Relaxed structures from a DFT study of EtOH adsorbed on α-cristobalite SiO2(101) with 4.9 single silanols per nm²

They can include metastable forms and reference structures, such as a clean host or a free molecule. Learned potentials proposed many of the starting structures, and made any amorphous part.

A slab (C2H22O65Si32), relaxed in r2SCAN+rVV10 with the first 40 atoms held:
121
Lattice="12.8567 0 0 -2.0524 12.6918 0 0 0 29" pbc="T T F"
H 7.08 2.814 5
H 3.353 5.987 5
H -0.375 9.16 5
H 8.755 12.333 5
H 1.73 0.184 5.474
H 10.859 3.357 5.474
H 7.132 6.53 5.474
H 3.405 9.703 5.474
O 5.86 1.102 6.332
O 2.133 4.275 6.332
O 11.262 7.448 6.332
O 7.535 10.621 6.332
Si 6.589 2.542 6.355
Si 2.862 5.715 6.355
Si -0.866 8.888 6.355
Si 8.264 12.061 6.355
Si 2.254 0.294 6.843
O 9.267 0.518 6.773
Si 11.383 3.467 6.843
O 5.539 3.691 6.773
Si 7.656 6.64 6.843
O 1.812 6.864 6.773
Si 3.929 9.813 6.843
O 10.941 10.037 6.773
O 0 2.816 6.898
O 9.129 5.989 6.898
O 5.402 9.162 6.898
O 1.675 12.335 6.898
Si 5.232 0.017 7.345
O 2.383 1.84 7.29
Si 1.505 3.19 7.345
O 11.512 5.013 7.29
Si 10.634 6.363 7.345
O 7.785 8.186 7.29
Si 6.907 9.536 7.345
O 4.058 11.358 7.29
O 7.806 2.577 7.414
O 4.078 5.75 7.414
O 0.351 8.923 7.414
O 9.48 12.096 7.414
Si 1.643 8.062 7.848
Si 9.107 1.72 7.853
O 10.408 2.676 7.863
Si 5.377 4.891 7.856
O 6.679 5.848 7.863
O 2.954 9.011 7.867
Si 10.784 11.239 7.851
O -0.774 12.196 7.863
O 5.267 0.657 8.824
O 1.543 3.84 8.818
O 10.658 7.014 8.82
O 6.907 10.134 8.847
O 1.37 7.481 9.327
O 8.932 1.157 9.358
O 5.194 4.315 9.354
O 10.618 10.668 9.354
O 0.099 2.155 10.209
O 9.204 5.349 10.224
O 1.83 11.639 10.244
Si 4.619 0.389 10.272
Si 0.876 3.574 10.255
Si 10.005 6.755 10.265
Si 6.286 9.933 10.323
O 5.498 8.527 10.408
O 3.568 1.569 10.611
O -0.156 4.764 10.599
O 8.994 7.962 10.633
O 5.302 11.166 10.66
Si 1.927 7.636 10.837
Si 9.422 1.38 10.888
Si 5.665 4.515 10.893
O 3.387 6.965 10.909
Si -1.728 10.886 10.878
O 10.892 0.761 11.131
O 7.147 3.917 11.126
O -0.261 10.272 11.122
O 2.09 9.192 11.241
O 9.542 2.948 11.26
O 5.763 6.072 11.299
O -1.629 12.45 11.259
O 5.776 0.441 11.399
Si 12.441 1.132 11.362
O 2.035 3.582 11.383
Si 8.687 4.313 11.366
O 11.169 6.761 11.387
Si 4.859 7.413 11.407
O 7.49 9.973 11.413
Si 1.3 10.592 11.371
Si 3.35 2.711 11.743
Si -0.377 5.885 11.748
O 4.629 3.692 11.828
O 0.904 6.867 11.833
Si 8.817 9.114 11.75
O 10.083 10.105 11.834
Si 5.057 12.304 11.793
O 8.377 0.616 11.853
O -0.184 1.833 12.818
O 8.901 5.021 12.823
O 1.541 11.252 12.842
O 4.738 7.937 12.919
H 0.724 1.793 13.151
O 2.985 2.005 13.167
H 9.806 4.992 13.163
O -0.736 5.159 13.162
O 8.577 8.439 13.224
H 2.45 11.213 13.172
O 4.722 11.647 13.233
H -0.399 4.265 13.293
H 8.618 7.476 13.273
H 5.343 8.587 13.331
H 3.394 1.154 13.355
H 5.359 11.021 13.63
H 7.177 9.306 14.034
O 6.297 9.63 14.305
H 3.91 9.172 15.352
H 6.142 8.116 15.714
C 6.036 9.204 15.66
C 4.636 9.627 16.027
H 4.533 10.712 15.977
H 6.777 9.661 16.322
H 4.406 9.308 17.044

A slab (C2H22O65Si32), relaxed in r2SCAN+rVV10 with the first 40 atoms held:
121
Lattice="12.8567 0 0 -2.0524 12.6918 0 0 0 29" pbc="T T F"
H 7.08 2.814 5
H 3.353 5.987 5
H -0.375 9.16 5
H 8.755 12.333 5
H 1.73 0.184 5.474
H 10.859 3.357 5.474
H 7.132 6.53 5.474
H 3.405 9.703 5.474
O 5.86 1.102 6.332
O 2.133 4.275 6.332
O 11.262 7.448 6.332
O 7.535 10.621 6.332
Si 6.589 2.542 6.355
Si 2.862 5.715 6.355
Si -0.866 8.888 6.355
Si 8.264 12.061 6.355
Si 2.254 0.294 6.843
O 9.267 0.518 6.773
Si 11.383 3.467 6.843
O 5.539 3.691 6.773
Si 7.656 6.64 6.843
O 1.812 6.864 6.773
Si 3.929 9.813 6.843
O 10.941 10.037 6.773
O 0 2.816 6.898
O 9.129 5.989 6.898
O 5.402 9.162 6.898
O 1.675 12.335 6.898
Si 5.232 0.017 7.345
O 2.383 1.84 7.29
Si 1.505 3.19 7.345
O 11.512 5.013 7.29
Si 10.634 6.363 7.345
O 7.785 8.186 7.29
Si 6.907 9.536 7.345
O 4.058 11.358 7.29
O 7.806 2.577 7.414
O 4.078 5.75 7.414
O 0.351 8.923 7.414
O 9.48 12.096 7.414
Si 1.643 8.062 7.848
Si 9.107 1.721 7.853
O 10.408 2.676 7.863
Si 5.377 4.892 7.856
O 6.679 5.848 7.863
O 2.954 9.011 7.867
Si 10.783 11.239 7.85
O -0.774 12.196 7.864
O 5.269 0.658 8.824
O 1.542 3.84 8.818
O 10.66 7.015 8.82
O 6.906 10.13 8.849
O 1.369 7.482 9.327
O 8.934 1.157 9.359
O 5.194 4.316 9.355
O 10.616 10.669 9.354
O 0.098 2.155 10.21
O 9.204 5.351 10.223
O 1.833 11.638 10.241
Si 4.621 0.389 10.272
Si 0.877 3.575 10.256
Si 10.006 6.756 10.264
Si 6.288 9.934 10.326
O 5.5 8.529 10.424
O 3.569 1.569 10.611
O -0.156 4.765 10.6
O 8.996 7.963 10.63
O 5.306 11.169 10.661
Si 1.928 7.636 10.837
Si 9.423 1.381 10.888
Si 5.665 4.516 10.894
O 3.388 6.965 10.905
Si -1.726 10.886 10.876
O 10.893 0.762 11.133
O 7.148 3.918 11.126
O -0.259 10.271 11.115
O 2.092 9.193 11.24
O 9.544 2.95 11.26
O 5.763 6.072 11.304
O -1.628 12.45 11.258
O 5.776 0.44 11.402
Si 12.442 1.132 11.363
O 2.036 3.582 11.383
Si 8.688 4.314 11.365
O 11.169 6.762 11.386
Si 4.857 7.411 11.417
O 7.496 9.978 11.411
Si 1.301 10.592 11.367
Si 3.35 2.709 11.742
Si -0.376 5.887 11.748
Si 8.822 9.116 11.746
O 4.63 3.691 11.829
O 0.905 6.868 11.833
O 10.089 10.104 11.835
Si 5.058 12.305 11.795
O 8.377 0.62 11.854
O -0.181 1.831 12.819
O 8.901 5.024 12.821
O 1.537 11.254 12.838
O 4.721 7.923 12.93
H 0.728 1.794 13.149
O 2.984 2.003 13.166
H 9.807 4.998 13.16
O -0.737 5.162 13.162
O 8.58 8.439 13.22
H 2.442 11.207 13.176
O 4.733 11.643 13.235
H -0.397 4.27 13.297
H 8.606 7.474 13.263
H 3.391 1.149 13.351
H 5.321 8.56 13.367
H 5.375 11.008 13.611
H 7.176 9.31 13.987
O 6.302 9.638 14.276
C 6.168 9.391 15.691
H 6.233 8.314 15.87
H 5.159 9.714 15.947
H 8.217 9.827 16.2
H 7.128 11.22 16.301
C 7.211 10.147 16.48
H 7.083 9.963 17.547

A slab (C2H22O65Si32), relaxed in r2SCAN+rVV10 with the first 40 atoms held:
121
Lattice="12.8567 0 0 -2.0524 12.6918 0 0 0 29" pbc="T T F"
H 7.08 2.814 5
H 3.353 5.987 5
H -0.375 9.16 5
H 8.755 12.333 5
H 1.73 0.184 5.474
H 10.859 3.357 5.474
H 7.132 6.53 5.474
H 3.405 9.703 5.474
O 5.86 1.102 6.332
O 2.133 4.275 6.332
O 11.262 7.448 6.332
O 7.535 10.621 6.332
Si 6.589 2.542 6.355
Si 2.862 5.715 6.355
Si -0.866 8.888 6.355
Si 8.264 12.061 6.355
Si 2.254 0.294 6.843
O 9.267 0.518 6.773
Si 11.383 3.467 6.843
O 5.539 3.691 6.773
Si 7.656 6.64 6.843
O 1.812 6.864 6.773
Si 3.929 9.813 6.843
O 10.941 10.037 6.773
O 0 2.816 6.898
O 9.129 5.989 6.898
O 5.402 9.162 6.898
O 1.675 12.335 6.898
Si 5.232 0.017 7.345
O 2.383 1.84 7.29
Si 1.505 3.19 7.345
O 11.512 5.013 7.29
Si 10.634 6.363 7.345
O 7.785 8.186 7.29
Si 6.907 9.536 7.345
O 4.058 11.358 7.29
O 7.806 2.577 7.414
O 4.078 5.75 7.414
O 0.351 8.923 7.414
O 9.48 12.096 7.414
Si 9.101 1.717 7.848
Si 5.377 4.893 7.848
O 10.406 2.67 7.867
O 6.681 5.846 7.864
Si 1.653 8.066 7.853
O 2.954 9.023 7.862
Si 10.78 11.238 7.854
O -0.775 12.193 7.863
O 5.271 0.669 8.817
O 1.508 3.814 8.836
O 10.658 6.985 8.832
O 6.941 10.183 8.822
O 8.874 1.124 9.335
O 5.167 4.316 9.34
O 1.485 7.507 9.359
O 10.592 10.666 9.354
O 5.529 8.499 10.244
O 1.761 11.689 10.207
Si 4.595 0.414 10.252
O 0.05 2.196 10.303
Si 0.86 3.599 10.299
O 9.211 5.361 10.315
Si 10.018 6.763 10.293
Si 6.292 9.926 10.27
O 3.575 1.614 10.592
O -0.122 4.831 10.645
O 9.009 7.985 10.611
O 5.264 11.125 10.615
Si 9.383 1.33 10.855
Si 5.674 4.506 10.864
Si 1.979 7.727 10.888
Si 11.08 10.888 10.884
O 10.842 0.68 11.051
O 7.138 3.856 11.056
O 3.451 7.114 11.128
O -0.301 10.277 11.114
O 9.513 2.889 11.237
O 5.816 6.067 11.257
O 2.094 9.296 11.262
O -1.665 12.455 11.253
O 5.755 0.421 11.382
Si 12.363 1.112 11.382
O 2.036 3.579 11.411
Si 8.673 4.267 11.378
O 11.184 6.79 11.409
Si 5.002 7.457 11.377
O 7.451 9.964 11.397
Si 1.242 10.662 11.356
Si 5.02 12.253 11.749
Si 3.364 2.726 11.756
O 4.625 3.738 11.825
Si -0.33 5.962 11.797
O 0.934 6.964 11.848
Si 8.775 9.105 11.757
O 10.043 10.103 11.848
O 8.338 0.575 11.851
O 5.239 8.13 12.843
O 1.446 11.384 12.807
O 12.406 1.722 12.882
O 8.892 4.892 12.861
H 3.244 1.034 13.212
H 0.387 2.041 13.233
O 3.137 1.993 13.187
H 6.149 8.096 13.172
O 8.415 8.39 13.176
H 2.337 11.328 13.179
O 4.683 11.559 13.183
H 6.287 2.277 13.311
O -0.482 5.315 13.27
H 8.886 7.581 13.404
H 5.056 10.688 13.356
H 8.634 4.229 13.543
H 11.539 4.879 13.459
H 8.483 1.938 13.825
H 6.243 4.619 14.161
C 6.666 2.513 14.309
O 8.094 2.711 14.25
C 6.038 3.78 14.83
H 4.957 3.659 14.893
H 6.452 1.668 14.972
H 6.425 4.022 15.821

A slab (C2H22O65Si32), relaxed in r2SCAN+rVV10 with the first 40 atoms held:
121
Lattice="12.8567 0 0 -2.0524 12.6918 0 0 0 29" pbc="T T F"
H 7.08 2.814 5
H 3.353 5.987 5
H -0.375 9.16 5
H 8.755 12.333 5
H 1.73 0.184 5.474
H 10.859 3.357 5.474
H 7.132 6.53 5.474
H 3.405 9.703 5.474
O 5.86 1.102 6.332
O 2.133 4.275 6.332
O 11.262 7.448 6.332
O 7.535 10.621 6.332
Si 6.589 2.542 6.355
Si 2.862 5.715 6.355
Si -0.866 8.888 6.355
Si 8.264 12.061 6.355
Si 2.254 0.294 6.843
O 9.267 0.518 6.773
Si 11.383 3.467 6.843
O 5.539 3.691 6.773
Si 7.656 6.64 6.843
O 1.812 6.864 6.773
Si 3.929 9.813 6.843
O 10.941 10.037 6.773
O 0 2.816 6.898
O 9.129 5.989 6.898
O 5.402 9.162 6.898
O 1.675 12.335 6.898
Si 5.232 0.017 7.345
O 2.383 1.84 7.29
Si 1.505 3.19 7.345
O 11.512 5.013 7.29
Si 10.634 6.363 7.345
O 7.785 8.186 7.29
Si 6.907 9.536 7.345
O 4.058 11.358 7.29
O 7.806 2.577 7.414
O 4.078 5.75 7.414
O 0.351 8.923 7.414
O 9.48 12.096 7.414
Si 1.647 8.065 7.849
Si 9.106 1.719 7.854
O 10.408 2.675 7.863
Si 5.377 4.892 7.854
O 6.679 5.848 7.864
O 2.954 9.015 7.866
Si 10.782 11.239 7.851
O -0.774 12.196 7.863
O 5.262 0.652 8.827
O 1.534 3.832 8.822
O 10.643 7.012 8.823
O 6.923 10.153 8.833
O 1.405 7.496 9.34
O 8.928 1.153 9.357
O 5.185 4.321 9.353
O 10.611 10.663 9.351
O 0.083 2.155 10.229
O 9.212 5.332 10.234
O 1.795 11.646 10.239
Si 4.606 0.387 10.272
Si 0.867 3.573 10.262
Si 9.993 6.75 10.272
O 5.469 8.534 10.324
Si 6.276 9.938 10.292
O 3.57 1.58 10.611
O -0.156 4.772 10.602
O 8.967 7.941 10.649
O 5.281 11.165 10.613
Si 9.406 1.364 10.892
Si 5.662 4.516 10.891
Si 1.928 7.661 10.861
Si -1.753 10.876 10.88
O 3.396 7.017 11
O 10.876 0.748 11.141
O 7.139 3.91 11.116
O -0.284 10.262 11.129
O 9.524 2.929 11.274
O 5.773 6.077 11.29
O 2.082 9.218 11.28
O -1.647 12.44 11.262
O 5.755 0.412 11.408
Si 12.425 1.122 11.374
O 2.028 3.583 11.387
Si 8.679 4.301 11.373
O 11.165 6.768 11.384
Si 4.91 7.435 11.384
O 7.463 9.962 11.392
Si 1.268 10.612 11.379
Si 3.345 2.716 11.746
Si -0.382 5.894 11.75
O 8.357 0.59 11.848
O 4.62 3.707 11.83
O 0.897 6.881 11.835
Si 8.783 9.102 11.762
O 10.053 10.095 11.827
Si 5.041 12.269 11.782
O -0.203 1.81 12.836
O 8.864 5.003 12.832
O 1.497 11.293 12.843
O 5.081 7.975 12.902
H 0.705 1.776 13.168
O 2.985 2.007 13.169
H 9.766 5.019 13.18
O -0.736 5.174 13.166
O 8.557 8.468 13.247
H 4.703 8.818 13.165
H 2.403 11.274 13.18
O 4.723 11.552 13.193
H -0.391 4.286 13.311
H 8.417 7.516 13.304
H 3.387 1.151 13.352
H 5.445 11.056 13.67
H 7.822 12.457 13.873
H 7.082 9.521 14.054
H 9.055 11.197 14.05
O 6.52 10.171 14.508
C 8.338 11.818 14.591
H 8.902 12.459 15.272
C 7.353 10.97 15.366
H 6.662 11.594 15.934
H 7.868 10.31 16.07
